Relaxed surfaces of Cu3Pt3S8 (R-3m)

Miller indices refer to the conventional cell with roughly a = 7.1 Å, c = 17.3 Å. A slab's termination, or an adsorbate's site, needn't be the most stable one. Unless it was free, the lattice is the bulk crystal's, which may come from another functional.

A (0001) slab (12 Cu, 12 Pt and 32 S atoms, net moment 0.2 μB), relaxed in r2SCAN:
56
Lattice="7.0815 0 0 0 12.2656 0 0 0 25.8644" pbc="T T F"
Cu 0 0.042 7.7
S 3.541 7.999 8.742
S 0 1.983 8.811
S 1.895 5.189 8.778
S 5.186 5.189 8.778
S 1.687 11.3 8.784
S 5.394 11.3 8.784
S 3.541 2.055 8.903
S 0 8.18 8.894
Cu 3.541 10.151 8.933
Cu 0 4.171 9.096
Pt 1.77 1.029 10.132
Pt 5.312 1.029 10.132
Pt 3.541 4.113 10.12
Pt 1.783 7.155 10.114
Pt 5.298 7.155 10.114
Pt 0 10.225 10.127
S 0 0.004 11.378
S 3.541 6.142 11.359
S 3.541 0.16 11.499
S 1.898 3.003 11.491
S 5.184 3.003 11.491
S 0 6.292 11.487
S 1.645 9.132 11.483
S 5.437 9.132 11.483
Cu 0 4.092 12.074
Cu 3.541 10.236 12.069
Cu 3.541 2.044 12.932
Cu 0 8.177 12.932
Cu 3.541 6.118 13.796
Cu 0 12.262 13.79
S 1.898 1.086 14.373
S 5.184 1.086 14.373
S 3.541 3.929 14.365
S 1.645 7.222 14.381
S 5.437 7.222 14.381
S 0 10.063 14.377
S 0 4.085 14.486
S 3.541 10.212 14.506
Pt 1.77 3.059 15.732
Pt 5.312 3.059 15.732
Pt 0 6.129 15.737
Pt 3.541 12.241 15.745
Pt 1.783 9.199 15.751
Pt 5.298 9.199 15.751
Cu 0 12.184 16.768
Cu 3.541 6.203 16.932
S 3.541 2.033 16.962
S 0 8.174 16.97
S 0 2.105 17.054
S 1.687 5.054 17.08
S 5.394 5.054 17.08
S 3.541 8.355 17.123
S 1.895 11.165 17.087
S 5.186 11.165 17.087
Cu 0 4.047 18.164
